Relaxed structures: Fm-3m Cu(111) on Fm-3m TiN(100)

5 cells of Cu(111) on 3 of TiN(100), with [1-21] along [001]; the film is strained by +0.6% and −3.2% in the plane and +0.9% along its normal. The learned potential PET-MAD placed the film on the substrate, for up to three pairs of terminations. DFT then relaxed up to 6 Å on each side of the interface, with the rest of the substrate held and the rest of the film rigid, and the same atoms of each slab alone.

The strained slab of Fm-3m Cu(111) alone (Cu30), relaxed in r2SCAN+rVV10:
30
Lattice="2.9929 2.9929 0 -5.9858 2.9929 0 0 0 24" pbc="T T F"
Cu -1.823 1.765 6.824
Cu 0.571 2.364 6.824
Cu -3.619 3.561 6.824
Cu -1.225 4.16 6.824
Cu -3.02 5.955 6.824
Cu 1.007 1.01 8.886
Cu -3.184 2.208 8.886
Cu -0.789 2.806 8.886
Cu 1.605 3.405 8.887
Cu -2.585 4.602 8.886
Cu -0.35 1.458 10.95
Cu 2.044 2.057 10.95
Cu -4.541 2.656 10.95
Cu -2.146 3.254 10.95
Cu 0.248 3.853 10.95
Cu 0.085 0.086 13.025
Cu -1.71 1.881 13.025
Cu 0.684 2.48 13.025
Cu -3.506 3.677 13.025
Cu -1.112 4.276 13.025
Cu 1.097 1.097 15.072
Cu -3.093 2.294 15.072
Cu -0.699 2.893 15.072
Cu 1.695 3.491 15.072
Cu -2.495 4.689 15.072
Cu -0.278 1.518 17.118
Cu 2.116 2.116 17.118
Cu -4.469 2.715 17.118
Cu -2.074 3.314 17.118
Cu 0.32 3.912 17.118
